Relaxed structures from a DFT study of the aqueous cleavage of the Si-C bond of Si(OSiH3)3-CH3 (a cluster model of a low-k organosilicate) by F⁻ with NH4⁺; 3 further explicit waters, its parts already together

They can include metastable forms and fragments. Learned potentials proposed many of the starting structures.

The reactants' complex (1 C, 1 F, 22 H, 1 N, 6 O and 4 Si atoms, singlet), relaxed in B3LYP-D4 in a continuum of water:
35
pbc="F F F"
Si 2.964 1.244 1.162
O 1.359 0.834 1.092
Si -0.144 1.476 0.935
O -0.588 1.228 -0.626
Si -1.929 1.106 -1.588
O -1.152 0.607 1.872
Si -1.382 -0.303 3.225
C -0.172 3.262 1.361
F 1.821 -2.083 -1.973
N -0.604 -2.631 -2.739
O -1.602 -2.482 -0.075
O 1.792 0.531 -2.274
O 1.016 -2.006 0.509
H 3.328 1.534 2.568
H 3.744 0.091 0.665
H 3.215 2.441 0.326
H -1.526 0.412 -2.83
H -2.976 0.325 -0.886
H -2.441 2.46 -1.903
H -2.549 -1.183 2.993
H -1.647 0.586 4.381
H -0.176 -1.122 3.495
H 0.138 3.417 2.407
H -1.188 3.67 1.238
H 0.51 3.83 0.708
H -1.143 -2.593 -1.846
H -0.966 -1.928 -3.39
H -0.697 -3.558 -3.163
H 0.421 -2.425 -2.505
H -0.688 -2.24 0.23
H -2.158 -1.717 0.135
H 1.828 -0.455 -2.166
H 1.046 0.805 -1.713
H 1.375 -2.044 -0.421
H 1.17 -1.087 0.792

The products' complex (1 C, 1 F, 22 H, 1 N, 6 O and 4 Si atoms, singlet), relaxed in B3LYP-D4 in a continuum of water:
35
pbc="F F F"
Si 2.021 2.021 1.288
O 0.939 0.931 0.72
Si 1.136 -0.366 -0.458
O 2.795 -0.17 -0.437
Si 4.058 -0.882 -1.21
O 0.409 -1.446 0.586
Si -0.013 -3.03 0.486
C -2.162 2.775 -0.475
F 1.3 -1.626 -1.653
N -1.412 0.423 2.1
O -3.19 -0.883 0.369
O 0.178 0.452 -1.581
O -2.174 -0.816 -2.171
H 3.094 1.399 2.105
H 1.269 2.958 2.165
H 2.651 2.813 0.2
H 5.292 -0.226 -0.711
H 3.983 -0.691 -2.68
H 4.139 -2.333 -0.909
H -0.71 -3.368 1.753
H -0.937 -3.299 -0.642
H 1.178 -3.906 0.357
H -2.677 1.821 -0.297
H -1.234 2.803 0.114
H -2.811 3.609 -0.173
H -1.202 -0.18 2.902
H -0.519 0.648 1.596
H -2.068 -0.077 1.453
H -1.85 1.285 2.438
H -2.837 -0.908 -0.557
H -3.336 -1.81 0.612
H -1.923 2.867 -1.545
H -0.127 1.308 -1.245
H -1.296 -0.384 -2.028
H -1.962 -1.712 -2.473

An intermediate (1 C, 1 F, 22 H, 1 N, 6 O and 4 Si atoms, singlet), relaxed in B3LYP-D4 in a continuum of water:
35
pbc="F F F"
Si 3.9 0.358 0.651
O 2.373 0.841 0.285
Si 0.863 0.12 0.295
O 0.152 1.594 -0.452
Si 0.831 3.065 -0.693
O 0.4 -0.78 -1.063
Si 0.077 -0.289 -2.607
C -0.244 0.179 1.803
F 1.632 -1.385 0.913
N -2.61 1.428 -0.344
O 0.261 -3.395 2.045
O -1.207 -2.931 -0.29
O -3.332 -1.254 0.011
H 4.033 -0.038 2.074
H 4.786 1.523 0.403
H 4.347 -0.763 -0.213
H 1.927 3.044 -1.694
H -0.243 3.953 -1.215
H 1.348 3.668 0.563
H 0.085 -1.519 -3.437
H 1.114 0.638 -3.12
H -1.259 0.341 -2.732
H 0.283 -0.173 2.703
H -1.102 -0.496 1.647
H -0.64 1.186 1.994
H -1.565 1.531 -0.401
H -2.871 0.416 -0.237
H -3.037 1.802 -1.198
H -2.961 1.957 0.461
H -0.158 -3.064 2.854
H 0.811 -2.645 1.721
H -0.572 -2.251 -0.604
H -0.83 -3.207 0.576
H -4.009 -1.557 -0.611
H -2.582 -1.9 -0.086
